Relaxed structures from a DFT study of the 1/2⟨110⟩ 60° dislocation in Ag (Fm-3m)

They can include metastable forms and reference structures, such as a clean host or a free molecule. Learned potentials proposed many of the starting structures, and made any amorphous part.

A clean dipole's atoms and cell (Ag210), relaxed in PBEsol:
210
Lattice="43.6253 0 -0.7166 1.2316 28.1135 0.7081 0 0 2.8665" pbc="T T T"
Ag 25.587 1.029 -0.288
Ag 20.46 1.231 -0.297
Ag 43.77 12.868 -0.307
Ag 30.69 0.936 -0.248
Ag 32.361 3.247 -0.154
Ag 27.289 3.3 -0.206
Ag 22.187 3.468 -0.22
Ag 23.944 5.715 -0.158
Ag 18.797 5.911 -0.152
Ag 42.155 10.444 -0.209
Ag 40.534 15.126 -0.19
Ag 35.808 0.958 -0.14
Ag 37.438 3.293 -0.069
Ag 28.996 5.591 -0.137
Ag 34.019 5.575 -0.091
Ag 30.708 7.91 -0.086
Ag 35.654 7.933 -0.071
Ag 25.769 8 -0.109
Ag 40.583 8.033 -0.1
Ag 20.902 8.194 -0.116
Ag 27.508 10.312 -0.059
Ag 32.393 10.259 -0.058
Ag 37.278 10.319 -0.093
Ag 22.659 10.493 -0.062
Ag 34.053 12.637 -0.052
Ag 38.907 12.72 -0.139
Ag 35.688 15.036 -0.057
Ag 37.292 17.437 -0.057
Ag 38.859 19.831 -0.07
Ag 40.935 1.07 -0.023
Ag 42.533 3.431 0.007
Ag 39.038 5.65 -0.044
Ag 29.196 12.638 -0.02
Ag 24.348 12.795 -0.011
Ag 30.857 14.983 0.008
Ag 26.018 15.096 0.035
Ag 32.488 17.364 0.037
Ag 27.684 17.4 0.08
Ag 22.877 17.626 0.098
Ag 29.351 19.733 0.135
Ag 34.059 19.788 0.098
Ag 24.631 19.925 0.152
Ag 32.08 22.135 0.175
Ag 26.784 22.214 0.187
Ag 37.293 22.189 0.246
Ag 3.396 10.63 0.278
Ag 33.73 24.445 0.297
Ag 28.543 24.462 0.257
Ag 23.382 24.653 0.256
Ag 25.11 26.891 0.334
Ag 1.84 8.212 0.445
Ag 30.241 26.748 0.355
Ag 35.386 26.756 0.443
Ag 38.921 24.502 0.479
Ag 42.524 22.284 0.628
Ag 40.552 26.829 0.629
Ag 44.096 24.64 0.706
Ag 2.446 1.253 0.787
Ag 0.473 5.794 0.751
Ag 4.057 3.608 0.872
Ag 7.603 1.367 0.959
Ag 23.026 1.124 1.14
Ag 17.892 1.327 1.132
Ag 12.761 1.406 1.093
Ag 9.25 3.677 1.126
Ag 5.678 5.928 1.115
Ag 42.966 15.201 1.144
Ag 33.245 0.937 1.23
Ag 28.14 0.964 1.159
Ag 29.826 3.259 1.247
Ag 24.745 3.372 1.217
Ag 19.615 3.576 1.215
Ag 14.44 3.712 1.206
Ag 41.338 12.783 1.221
Ag 41.277 19.857 1.17
Ag 34.899 3.259 1.321
Ag 26.476 5.64 1.282
Ag 31.509 5.571 1.318
Ag 21.389 5.81 1.275
Ag 10.881 5.991 1.287
Ag 16.157 5.988 1.29
Ag 28.235 7.94 1.335
Ag 23.321 8.086 1.318
Ag 43.033 8.111 1.277
Ag 18.521 8.313 1.323
Ag 13.828 8.411 1.346
Ag 39.718 10.372 1.296
Ag 36.479 12.674 1.347
Ag 38.107 15.075 1.321
Ag 39.712 17.47 1.289
Ag 38.372 1 1.359
Ag 39.981 3.352 1.402
Ag 36.528 5.603 1.367
Ag 41.558 5.715 1.415
Ag 33.183 7.909 1.358
Ag 38.122 7.975 1.357
Ag 9.083 8.326 1.409
Ag 29.949 10.268 1.377
Ag 34.836 10.28 1.364
Ag 25.077 10.389 1.372
Ag 20.252 10.613 1.377
Ag 15.447 10.79 1.403
Ag 31.626 12.619 1.402
Ag 26.769 12.699 1.419
Ag 21.933 12.911 1.427
Ag 17.101 13.116 1.443
Ag 33.273 14.999 1.415
Ag 34.887 17.405 1.433
Ag 43.501 1.16 1.454
Ag 10.647 10.748 1.462
Ag 12.264 13.151 1.482
Ag 28.437 15.014 1.458
Ag 23.604 15.208 1.475
Ag 18.77 15.427 1.484
Ag 9.061 15.479 1.548
Ag 13.914 15.524 1.499
Ag 30.088 17.349 1.496
Ag 25.282 17.505 1.525
Ag 20.462 17.735 1.532
Ag 10.707 17.87 1.536
Ag 15.594 17.87 1.527
Ag 36.451 19.823 1.48
Ag 7.426 20.18 1.544
Ag 12.367 20.237 1.547
Ag 4.002 22.444 1.495
Ag 9.029 22.549 1.541
Ag 5.583 24.806 1.508
Ag 2.068 27.004 1.458
Ag 5.828 10.683 1.593
Ag 7.432 13.078 1.57
Ag 5.824 17.784 1.596
Ag 31.695 19.74 1.555
Ag 27.004 19.807 1.579
Ag 22.22 20.037 1.586
Ag 2.51 20.051 1.611
Ag 17.314 20.194 1.571
Ag 29.431 22.146 1.611
Ag 34.696 22.159 1.622
Ag 24.182 22.313 1.628
Ag 19.084 22.49 1.623
Ag 14.049 22.571 1.591
Ag 10.664 24.889 1.591
Ag 7.196 27.155 1.556
Ag 4.262 8.3 1.69
Ag 2.575 12.961 1.738
Ag 4.202 15.376 1.665
Ag 31.135 24.43 1.701
Ag 25.957 24.547 1.689
Ag 20.821 24.754 1.688
Ag 15.737 24.879 1.662
Ag 12.322 27.209 1.685
Ag 17.426 27.169 1.748
Ag 0.963 10.537 1.839
Ag 0.953 17.627 1.758
Ag 39.903 22.225 1.833
Ag 36.325 24.473 1.795
Ag 32.809 26.739 1.819
Ag 27.677 26.8 1.774
Ag 22.542 26.998 1.765
Ag 37.97 26.783 1.966
Ag 41.517 24.551 2.056
Ag 43.124 26.91 2.127
Ag 1.474 3.523 2.21
Ag 5.019 1.327 2.292
Ag 3.051 5.874 2.313
Ag 43.7 19.954 2.429
Ag 10.186 1.393 2.475
Ag 6.654 3.648 2.454
Ag 15.327 1.389 2.553
Ag 11.846 3.705 2.615
Ag 17.031 3.668 2.648
Ag 42.145 17.531 2.598
Ag 8.283 5.961 2.676
Ag 13.504 6.011 2.729
Ag 11.47 8.366 2.799
Ag 16.171 8.402 2.766
Ag 17.85 10.725 2.82
Ag 6.678 8.313 2.942
Ag 8.244 10.713 2.947
Ag 13.046 10.787 2.86
Ag 19.519 13.026 2.867
Ag 14.681 13.159 2.892
Ag 21.19 15.326 2.913
Ag 16.344 15.496 2.922
Ag 1.467 22.367 2.884
Ag 3.034 24.731 2.904
Ag 4.634 27.09 2.936
Ag 9.85 13.116 2.952
Ag 6.633 15.435 3.029
Ag 11.487 15.513 2.951
Ag 8.265 17.835 2.99
Ag 18.033 17.818 2.963
Ag 13.15 17.886 2.96
Ag 4.963 20.125 2.996
Ag 19.777 20.128 3.014
Ag 9.894 20.218 2.974
Ag 14.841 20.23 2.992
Ag 6.519 22.505 2.952
Ag 16.563 22.545 3.044
Ag 11.538 22.572 2.999
Ag 8.125 24.86 2.98
Ag 5.006 13.031 3.075
Ag 3.386 17.717 3.095
Ag 21.62 22.41 3.062
Ag 18.274 24.832 3.113
Ag 13.201 24.896 3.065
Ag 9.761 27.192 3.057
Ag 1.771 15.295 3.19
Ag 19.98 27.097 3.193
Ag 14.876 27.205 3.159

A clean dipole's atoms and cell (Ag210), relaxed in PBEsol:
210
Lattice="43.6244 0 -0.7166 1.2911 28.1136 0.7423 0 0 2.8665" pbc="T T T"
Ag 25.98 0.979 -0.284
Ag 20.863 1.15 -0.305
Ag 42.475 10.52 -0.282
Ag 31.086 0.939 -0.215
Ag 27.673 3.269 -0.194
Ag 22.586 3.394 -0.223
Ag 24.328 5.657 -0.156
Ag 39.228 12.772 -0.192
Ag 36.211 0.993 -0.089
Ag 32.746 3.258 -0.122
Ag 29.365 5.576 -0.121
Ag 34.384 5.6 -0.074
Ag 31.053 7.912 -0.078
Ag 26.108 7.954 -0.101
Ag 35.994 7.97 -0.076
Ag 21.206 8.112 -0.118
Ag 40.913 8.097 -0.139
Ag 27.833 10.279 -0.056
Ag 32.719 10.279 -0.065
Ag 22.967 10.413 -0.062
Ag 37.602 10.364 -0.124
Ag 34.369 12.67 -0.075
Ag 36.001 15.069 -0.096
Ag 37.608 17.462 -0.124
Ag 41.336 1.146 -0.001
Ag 37.825 3.344 -0.045
Ag 42.934 3.509 0.029
Ag 39.409 5.706 -0.035
Ag 29.516 12.626 -0.026
Ag 24.661 12.72 -0.011
Ag 26.332 15.031 0.031
Ag 31.168 15.001 -0.008
Ag 32.786 17.403 0.015
Ag 27.986 17.36 0.074
Ag 23.181 17.532 0.1
Ag 29.601 19.744 0.136
Ag 34.351 19.821 0.067
Ag 24.909 19.831 0.157
Ag 27.314 22.16 0.193
Ag 32.584 22.16 0.204
Ag 2.151 8.294 0.318
Ag 29.025 24.439 0.285
Ag 37.792 22.218 0.406
Ag 34.216 24.471 0.377
Ag 30.704 26.744 0.406
Ag 25.571 26.82 0.36
Ag 35.864 26.779 0.549
Ag 39.408 24.541 0.636
Ag 42.986 22.357 0.747
Ag 41.017 26.898 0.709
Ag 2.851 1.322 0.816
Ag 0.879 5.867 0.809
Ag 44.552 24.72 0.765
Ag 8.015 1.397 0.999
Ag 4.479 3.654 0.954
Ag 41.598 19.943 1.018
Ag 23.425 1.05 1.135
Ag 18.294 1.259 1.122
Ag 13.162 1.402 1.096
Ag 43.289 15.284 1.061
Ag 28.531 0.944 1.175
Ag 25.134 3.316 1.22
Ag 20.024 3.496 1.206
Ag 9.672 3.705 1.152
Ag 14.86 3.688 1.201
Ag 6.109 5.965 1.198
Ag 43.352 8.192 1.201
Ag 40.04 10.432 1.245
Ag 41.66 12.853 1.15
Ag 40.042 17.52 1.187
Ag 33.648 0.955 1.28
Ag 30.209 3.251 1.271
Ag 26.851 5.603 1.292
Ag 31.876 5.577 1.336
Ag 21.79 5.738 1.271
Ag 16.617 5.937 1.277
Ag 11.32 6.013 1.285
Ag 28.579 7.918 1.344
Ag 23.647 8.019 1.321
Ag 38.458 8.024 1.339
Ag 18.799 8.226 1.314
Ag 14.084 8.415 1.329
Ag 35.161 10.315 1.348
Ag 36.797 12.713 1.31
Ag 38.428 15.117 1.263
Ag 38.771 1.059 1.393
Ag 35.284 3.288 1.353
Ag 40.373 3.419 1.42
Ag 36.893 5.644 1.379
Ag 41.941 5.783 1.434
Ag 33.525 7.931 1.361
Ag 9.373 8.36 1.367
Ag 25.395 10.329 1.374
Ag 30.276 10.264 1.377
Ag 20.553 10.524 1.372
Ag 10.944 10.783 1.431
Ag 15.746 10.752 1.388
Ag 31.943 12.638 1.389
Ag 27.087 12.652 1.417
Ag 22.242 12.822 1.425
Ag 17.413 13.055 1.436
Ag 28.752 14.992 1.45
Ag 33.582 15.033 1.389
Ag 35.19 17.434 1.394
Ag 36.758 19.827 1.388
Ag 6.138 10.718 1.528
Ag 7.745 13.116 1.528
Ag 12.575 13.165 1.463
Ag 23.914 15.12 1.474
Ag 19.085 15.355 1.484
Ag 9.383 15.513 1.525
Ag 14.237 15.512 1.493
Ag 25.583 17.42 1.523
Ag 30.387 17.366 1.484
Ag 20.776 17.654 1.538
Ag 15.929 17.838 1.534
Ag 11.046 17.891 1.533
Ag 31.962 19.788 1.548
Ag 7.792 20.218 1.547
Ag 4.416 22.501 1.527
Ag 6.019 24.858 1.549
Ag 2.528 27.081 1.508
Ag 4.57 8.329 1.553
Ag 4.527 15.432 1.61
Ag 6.162 17.833 1.567
Ag 27.257 19.747 1.582
Ag 22.533 19.952 1.595
Ag 2.861 20.119 1.576
Ag 12.737 20.241 1.562
Ag 17.673 20.151 1.586
Ag 29.965 22.14 1.623
Ag 24.669 22.236 1.633
Ag 19.512 22.435 1.637
Ag 9.433 22.576 1.568
Ag 14.457 22.56 1.614
Ag 11.095 24.905 1.631
Ag 7.651 27.195 1.615
Ag 1.282 10.62 1.747
Ag 2.896 13.027 1.663
Ag 1.283 17.709 1.679
Ag 35.183 22.185 1.691
Ag 31.62 24.446 1.748
Ag 26.433 24.48 1.707
Ag 21.274 24.68 1.702
Ag 16.169 24.851 1.686
Ag 12.77 27.214 1.727
Ag 28.137 26.76 1.809
Ag 23.003 26.917 1.786
Ag 17.875 27.121 1.772
Ag 36.812 24.496 1.925
Ag 33.28 26.755 1.895
Ag 40.415 22.274 2.07
Ag 38.446 26.821 2.078
Ag 0.28 1.24 2.191
Ag 41.988 24.629 2.153
Ag 43.587 26.991 2.186
Ag 5.43 1.371 2.34
Ag 1.886 3.6 2.252
Ag 44.033 20.042 2.345
Ag 10.593 1.411 2.494
Ag 15.727 1.35 2.546
Ag 7.077 3.68 2.513
Ag 3.493 5.929 2.457
Ag 44.089 12.95 2.48
Ag 42.474 17.616 2.495
Ag 17.448 3.604 2.638
Ag 12.268 3.718 2.62
Ag 40.859 15.189 2.599
Ag 39.175 19.847 2.63
Ag 19.225 5.837 2.704
Ag 8.707 5.991 2.699
Ag 13.967 6.003 2.718
Ag 16.429 8.345 2.753
Ag 11.739 8.404 2.776
Ag 18.149 10.647 2.811
Ag 13.344 10.799 2.839
Ag 6.979 8.332 2.857
Ag 8.544 10.745 2.903
Ag 19.828 12.942 2.863
Ag 10.159 13.149 2.922
Ag 14.994 13.136 2.88
Ag 21.5 15.237 2.913
Ag 11.809 15.53 2.937
Ag 16.664 15.451 2.921
Ag 1.897 22.436 2.939
Ag 3.478 24.799 2.948
Ag 5.324 13.079 3.017
Ag 6.956 15.478 2.992
Ag 3.721 17.78 3.043
Ag 18.359 17.76 2.971
Ag 8.603 17.871 2.977
Ag 13.489 17.882 2.964
Ag 20.119 20.063 3.026
Ag 5.324 20.177 2.987
Ag 10.263 20.242 2.985
Ag 15.209 20.211 3.008
Ag 6.925 22.548 2.979
Ag 11.943 22.581 3.025
Ag 8.558 24.893 3.022
Ag 5.089 27.152 2.987
Ag 3.716 10.685 3.053
Ag 2.096 15.37 3.117
Ag 22.071 22.338 3.071
Ag 16.978 22.511 3.062
Ag 23.848 24.571 3.137
Ag 18.715 24.778 3.131
Ag 13.631 24.892 3.097
Ag 10.214 27.215 3.113
Ag 20.436 27.025 3.213
Ag 15.321 27.186 3.189
